Relaxed structures from a DFT study of C2H2 adsorbed on Ir(111) precovered with 7.8 CH per nm²

They can include metastable forms and reference structures, such as a clean host or a free molecule. Learned potentials proposed many of the starting structures, and made any amorphous part.

A slab (C10H10Ir96), relaxed in rev-vdW-DF2 with the first 64 atoms held:
116
Lattice="10.9144 0 0 -5.4572 9.4522 0 0 0 27.5" pbc="T T F"
Ir 1.364 0.788 6
Ir 4.093 0.788 6
Ir 6.822 0.788 6
Ir 9.55 0.788 6
Ir 0 3.151 6
Ir 2.729 3.151 6
Ir 5.457 3.151 6
Ir 8.186 3.151 6
Ir -1.364 5.514 6
Ir 1.364 5.514 6
Ir 4.093 5.514 6
Ir 6.822 5.514 6
Ir -2.729 7.877 6
Ir 0 7.877 6
Ir 2.729 7.877 6
Ir 5.457 7.877 6
Ir 0 0 8.228
Ir 2.729 0 8.228
Ir 5.457 0 8.228
Ir 8.186 0 8.228
Ir -1.364 2.363 8.228
Ir 1.364 2.363 8.228
Ir 4.093 2.363 8.228
Ir 6.822 2.363 8.228
Ir -2.729 4.726 8.228
Ir 0 4.726 8.228
Ir 2.729 4.726 8.228
Ir 5.457 4.726 8.228
Ir -4.093 7.089 8.228
Ir -1.364 7.089 8.228
Ir 1.364 7.089 8.228
Ir 4.093 7.089 8.228
Ir 0 1.575 10.456
Ir 2.729 1.575 10.456
Ir 5.457 1.575 10.456
Ir 8.186 1.575 10.456
Ir -1.364 3.938 10.456
Ir 1.364 3.938 10.456
Ir 4.093 3.938 10.456
Ir 6.822 3.938 10.456
Ir -2.729 6.301 10.456
Ir 0 6.301 10.456
Ir 2.729 6.301 10.456
Ir 5.457 6.301 10.456
Ir -4.093 8.665 10.456
Ir -1.364 8.665 10.456
Ir 1.364 8.665 10.456
Ir 4.093 8.665 10.456
Ir 1.364 0.788 12.684
Ir 4.093 0.788 12.684
Ir 6.822 0.788 12.684
Ir 9.55 0.788 12.684
Ir 0 3.151 12.684
Ir 2.729 3.151 12.684
Ir 5.457 3.151 12.684
Ir 8.186 3.151 12.684
Ir -1.364 5.514 12.684
Ir 1.364 5.514 12.684
Ir 4.093 5.514 12.684
Ir 6.822 5.514 12.684
Ir -2.729 7.877 12.684
Ir 0 7.877 12.684
Ir 2.729 7.877 12.684
Ir 5.457 7.877 12.684
Ir 8.178 0.008 14.863
Ir -1.349 2.354 14.895
Ir 1.381 2.361 14.915
Ir 4.108 2.356 14.869
Ir 6.825 2.383 14.911
Ir -2.726 4.727 14.867
Ir -0.001 4.74 14.935
Ir 2.746 4.714 14.904
Ir 5.469 4.726 14.873
Ir -4.072 7.077 14.945
Ir -1.36 7.087 14.878
Ir 1.37 7.087 14.901
Ir 4.087 7.081 14.942
Ir -2.725 9.446 14.876
Ir -0.017 9.448 14.911
Ir 5.461 9.442 14.898
Ir 0.028 1.637 17.125
Ir 5.5 1.56 17.129
Ir 8.188 1.555 17.143
Ir 1.403 8.706 17.121
Ir 2.739 1.566 17.205
Ir -1.339 3.885 17.242
Ir 4.135 3.936 17.166
Ir 6.863 3.932 17.221
Ir -2.664 6.269 17.221
Ir 2.713 6.262 17.187
Ir 5.46 6.35 17.229
Ir -4.127 8.668 17.227
Ir -1.352 8.667 17.224
Ir 4.118 8.672 17.247
Ir 1.377 3.932 17.314
Ir 0.059 6.362 17.264
C 4.166 2.335 18.407
C 2.688 0.011 18.474
C 8.153 0.042 18.453
C -0.011 3.059 18.523
C -2.681 4.679 18.495
C 5.458 4.763 18.455
C -1.344 7.114 18.491
C 5.454 7.891 18.547
C 2.006 5.081 18.886
C 1.321 6.291 18.873
H 8.089 0.071 19.549
H 4.228 2.317 19.504
H 2.726 0.001 19.571
H -0.024 3.018 19.619
H -2.69 4.712 19.592
H 5.468 4.724 19.553
H -1.36 7.109 19.589
H 5.462 7.891 19.644
H 2.649 4.725 19.698
H 1.342 7.041 19.67

A slab (C10H10Ir96), relaxed in rev-vdW-DF2 with the first 64 atoms held:
116
Lattice="10.9144 0 0 -5.4572 9.4522 0 0 0 27.5" pbc="T T F"
Ir 1.364 0.788 6
Ir 4.093 0.788 6
Ir 6.822 0.788 6
Ir 9.55 0.788 6
Ir 0 3.151 6
Ir 2.729 3.151 6
Ir 5.457 3.151 6
Ir 8.186 3.151 6
Ir -1.364 5.514 6
Ir 1.364 5.514 6
Ir 4.093 5.514 6
Ir 6.822 5.514 6
Ir -2.729 7.877 6
Ir 0 7.877 6
Ir 2.729 7.877 6
Ir 5.457 7.877 6
Ir 0 0 8.228
Ir 2.729 0 8.228
Ir 5.457 0 8.228
Ir 8.186 0 8.228
Ir -1.364 2.363 8.228
Ir 1.364 2.363 8.228
Ir 4.093 2.363 8.228
Ir 6.822 2.363 8.228
Ir -2.729 4.726 8.228
Ir 0 4.726 8.228
Ir 2.729 4.726 8.228
Ir 5.457 4.726 8.228
Ir -4.093 7.089 8.228
Ir -1.364 7.089 8.228
Ir 1.364 7.089 8.228
Ir 4.093 7.089 8.228
Ir 0 1.575 10.456
Ir 2.729 1.575 10.456
Ir 5.457 1.575 10.456
Ir 8.186 1.575 10.456
Ir -1.364 3.938 10.456
Ir 1.364 3.938 10.456
Ir 4.093 3.938 10.456
Ir 6.822 3.938 10.456
Ir -2.729 6.301 10.456
Ir 0 6.301 10.456
Ir 2.729 6.301 10.456
Ir 5.457 6.301 10.456
Ir -4.093 8.665 10.456
Ir -1.364 8.665 10.456
Ir 1.364 8.665 10.456
Ir 4.093 8.665 10.456
Ir 1.364 0.788 12.684
Ir 4.093 0.788 12.684
Ir 6.822 0.788 12.684
Ir 9.55 0.788 12.684
Ir 0 3.151 12.684
Ir 2.729 3.151 12.684
Ir 5.457 3.151 12.684
Ir 8.186 3.151 12.684
Ir -1.364 5.514 12.684
Ir 1.364 5.514 12.684
Ir 4.093 5.514 12.684
Ir 6.822 5.514 12.684
Ir -2.729 7.877 12.684
Ir 0 7.877 12.684
Ir 2.729 7.877 12.684
Ir 5.457 7.877 12.684
Ir 8.183 0.006 14.896
Ir 1.362 2.358 14.888
Ir 4.101 2.363 14.923
Ir 6.818 2.357 14.892
Ir 9.547 2.35 14.879
Ir -0.016 4.733 14.92
Ir 2.729 4.728 14.893
Ir 5.456 4.721 14.872
Ir 8.169 4.716 14.918
Ir -1.367 7.087 14.917
Ir 1.372 7.087 14.892
Ir 4.09 7.086 14.923
Ir 6.811 7.088 14.911
Ir -2.715 9.442 14.861
Ir 0.022 9.442 14.91
Ir 5.455 9.45 14.908
Ir 5.464 1.549 17.133
Ir -0.015 1.611 17.113
Ir 1.431 3.868 17.112
Ir -2.673 6.272 17.148
Ir 2.668 6.287 17.116
Ir -1.412 8.726 17.109
Ir -1.34 3.967 17.225
Ir 6.777 3.967 17.224
Ir 5.466 6.325 17.222
Ir 1.319 8.639 17.242
Ir 4.126 8.621 17.225
Ir -4.101 8.654 17.235
Ir 2.713 1.577 17.256
Ir 8.2 1.579 17.29
Ir 4.065 3.946 17.257
Ir 0.005 6.292 17.36
C -1.232 2.397 18.474
C 6.709 2.359 18.454
C 2.7 3.158 18.52
C 5.412 4.779 18.505
C -1.46 5.5 18.527
C 5.475 7.874 18.535
C -2.698 9.419 18.493
C 2.754 9.376 18.469
C 1.63 6.352 18.859
C 0.851 7.523 18.893
H -1.204 2.368 19.572
H 6.657 2.358 19.551
H 2.642 3.187 19.616
H 5.43 4.76 19.602
H -1.497 5.501 19.624
H 5.472 7.867 19.632
H -2.659 9.388 19.589
H 2.741 9.365 19.566
H 1.684 5.622 19.676
H 0.279 7.888 19.753

A slab (C10H10Ir96), relaxed in rev-vdW-DF2 with the first 64 atoms held:
116
Lattice="10.9144 0 0 -5.4572 9.4522 0 0 0 27.5" pbc="T T F"
Ir 1.364 0.788 6
Ir 4.093 0.788 6
Ir 6.822 0.788 6
Ir 9.55 0.788 6
Ir 0 3.151 6
Ir 2.729 3.151 6
Ir 5.457 3.151 6
Ir 8.186 3.151 6
Ir -1.364 5.514 6
Ir 1.364 5.514 6
Ir 4.093 5.514 6
Ir 6.822 5.514 6
Ir -2.729 7.877 6
Ir 0 7.877 6
Ir 2.729 7.877 6
Ir 5.457 7.877 6
Ir 0 0 8.228
Ir 2.729 0 8.228
Ir 5.457 0 8.228
Ir 8.186 0 8.228
Ir -1.364 2.363 8.228
Ir 1.364 2.363 8.228
Ir 4.093 2.363 8.228
Ir 6.822 2.363 8.228
Ir -2.729 4.726 8.228
Ir 0 4.726 8.228
Ir 2.729 4.726 8.228
Ir 5.457 4.726 8.228
Ir -4.093 7.089 8.228
Ir -1.364 7.089 8.228
Ir 1.364 7.089 8.228
Ir 4.093 7.089 8.228
Ir 0 1.575 10.456
Ir 2.729 1.575 10.456
Ir 5.457 1.575 10.456
Ir 8.186 1.575 10.456
Ir -1.364 3.938 10.456
Ir 1.364 3.938 10.456
Ir 4.093 3.938 10.456
Ir 6.822 3.938 10.456
Ir -2.729 6.301 10.456
Ir 0 6.301 10.456
Ir 2.729 6.301 10.456
Ir 5.457 6.301 10.456
Ir -4.093 8.665 10.456
Ir -1.364 8.665 10.456
Ir 1.364 8.665 10.456
Ir 4.093 8.665 10.456
Ir 1.364 0.788 12.684
Ir 4.093 0.788 12.684
Ir 6.822 0.788 12.684
Ir 9.55 0.788 12.684
Ir 0 3.151 12.684
Ir 2.729 3.151 12.684
Ir 5.457 3.151 12.684
Ir 8.186 3.151 12.684
Ir -1.364 5.514 12.684
Ir 1.364 5.514 12.684
Ir 4.093 5.514 12.684
Ir 6.822 5.514 12.684
Ir -2.729 7.877 12.684
Ir 0 7.877 12.684
Ir 2.729 7.877 12.684
Ir 5.457 7.877 12.684
Ir -1.351 2.355 14.905
Ir 1.382 2.362 14.915
Ir 4.112 2.356 14.871
Ir 6.827 2.373 14.911
Ir -2.723 4.72 14.891
Ir 0.009 4.739 14.925
Ir 2.751 4.714 14.907
Ir 5.462 4.722 14.87
Ir -4.084 7.087 14.926
Ir -1.371 7.083 14.874
Ir 1.365 7.091 14.911
Ir 4.087 7.082 14.949
Ir -2.723 9.45 14.879
Ir -0.013 9.439 14.899
Ir 2.717 9.45 14.865
Ir 5.457 9.444 14.895
Ir 5.47 1.546 17.113
Ir 0.054 1.629 17.127
Ir -2.651 6.293 17.108
Ir 1.424 8.726 17.105
Ir 2.746 1.574 17.21
Ir 4.16 3.948 17.177
Ir 6.892 3.974 17.227
Ir 2.71 6.273 17.188
Ir 5.485 6.344 17.226
Ir -4.123 8.679 17.229
Ir 4.123 8.678 17.248
Ir 8.184 1.587 17.255
Ir -1.351 3.902 17.322
Ir 1.383 3.938 17.299
Ir 0.035 6.338 17.257
Ir -1.34 8.663 17.252
C 4.176 2.344 18.411
C 2.696 0.012 18.481
C 0.043 3.047 18.523
C 5.509 4.773 18.475
C -1.411 7.045 18.47
C 5.467 7.885 18.544
C 2.702 9.438 18.49
C 8.143 3.133 18.558
C 2.003 5.092 18.876
C 1.298 6.292 18.864
H 4.242 2.318 19.508
H 2.721 0.008 19.578
H 0.037 2.981 19.618
H 5.493 4.735 19.573
H -1.462 7.04 19.567
H 5.476 7.885 19.64
H 2.649 9.412 19.587
H 8.132 3.12 19.655
H 2.641 4.738 19.692
H 1.304 7.042 19.661

A slab (C10H10Ir96), relaxed in rev-vdW-DF2 with the first 64 atoms held:
116
Lattice="10.9144 0 0 -5.4572 9.4522 0 0 0 27.5" pbc="T T F"
Ir 1.364 0.788 6
Ir 4.093 0.788 6
Ir 6.822 0.788 6
Ir 9.55 0.788 6
Ir 0 3.151 6
Ir 2.729 3.151 6
Ir 5.457 3.151 6
Ir 8.186 3.151 6
Ir -1.364 5.514 6
Ir 1.364 5.514 6
Ir 4.093 5.514 6
Ir 6.822 5.514 6
Ir -2.729 7.877 6
Ir 0 7.877 6
Ir 2.729 7.877 6
Ir 5.457 7.877 6
Ir 0 0 8.228
Ir 2.729 0 8.228
Ir 5.457 0 8.228
Ir 8.186 0 8.228
Ir -1.364 2.363 8.228
Ir 1.364 2.363 8.228
Ir 4.093 2.363 8.228
Ir 6.822 2.363 8.228
Ir -2.729 4.726 8.228
Ir 0 4.726 8.228
Ir 2.729 4.726 8.228
Ir 5.457 4.726 8.228
Ir -4.093 7.089 8.228
Ir -1.364 7.089 8.228
Ir 1.364 7.089 8.228
Ir 4.093 7.089 8.228
Ir 0 1.575 10.456
Ir 2.729 1.575 10.456
Ir 5.457 1.575 10.456
Ir 8.186 1.575 10.456
Ir -1.364 3.938 10.456
Ir 1.364 3.938 10.456
Ir 4.093 3.938 10.456
Ir 6.822 3.938 10.456
Ir -2.729 6.301 10.456
Ir 0 6.301 10.456
Ir 2.729 6.301 10.456
Ir 5.457 6.301 10.456
Ir -4.093 8.665 10.456
Ir -1.364 8.665 10.456
Ir 1.364 8.665 10.456
Ir 4.093 8.665 10.456
Ir 1.364 0.788 12.684
Ir 4.093 0.788 12.684
Ir 6.822 0.788 12.684
Ir 9.55 0.788 12.684
Ir 0 3.151 12.684
Ir 2.729 3.151 12.684
Ir 5.457 3.151 12.684
Ir 8.186 3.151 12.684
Ir -1.364 5.514 12.684
Ir 1.364 5.514 12.684
Ir 4.093 5.514 12.684
Ir 6.822 5.514 12.684
Ir -2.729 7.877 12.684
Ir 0 7.877 12.684
Ir 2.729 7.877 12.684
Ir 5.457 7.877 12.684
Ir 5.46 0.002 14.879
Ir 8.189 0.017 14.863
Ir -1.355 2.356 14.896
Ir 1.374 2.368 14.889
Ir 4.092 2.36 14.87
Ir 6.818 2.367 14.935
Ir -2.728 4.726 14.87
Ir -0.003 4.735 14.925
Ir 2.743 4.72 14.912
Ir 5.471 4.72 14.868
Ir -4.075 7.074 14.934
Ir -1.356 7.083 14.882
Ir 1.366 7.101 14.922
Ir 4.083 7.077 14.944
Ir -2.699 9.439 14.897
Ir 5.467 9.432 14.89
Ir 2.705 1.524 17.144
Ir 8.217 1.549 17.122
Ir 0.063 1.613 17.141
Ir 5.468 1.577 17.198
Ir -1.341 3.877 17.231
Ir 4.117 3.929 17.164
Ir 6.85 3.93 17.209
Ir -2.691 6.278 17.209
Ir 2.701 6.256 17.193
Ir 5.463 6.346 17.234
Ir -4.115 8.695 17.169
Ir -1.391 8.659 17.213
Ir 1.418 8.69 17.192
Ir 4.138 8.661 17.243
Ir 1.374 3.927 17.307
Ir 0.041 6.329 17.28
C 5.472 0.001 18.439
C 4.015 2.333 18.407
C 8.249 0.069 18.465
C -0.014 3.054 18.516
C -2.69 4.673 18.479
C 5.447 4.752 18.454
C -1.395 7.104 18.485
C 5.525 7.915 18.522
C 2.003 5.057 18.89
C 1.298 6.254 18.889
H 4.016 2.308 19.506
H 0.021 9.451 19.538
H 8.192 0.115 19.561
H -0.029 3.017 19.612
H -2.697 4.71 19.576
H 5.46 4.71 19.552
H -1.377 7.106 19.582
H 5.552 7.93 19.618
H 2.649 4.7 19.699
H 1.317 6.995 19.697
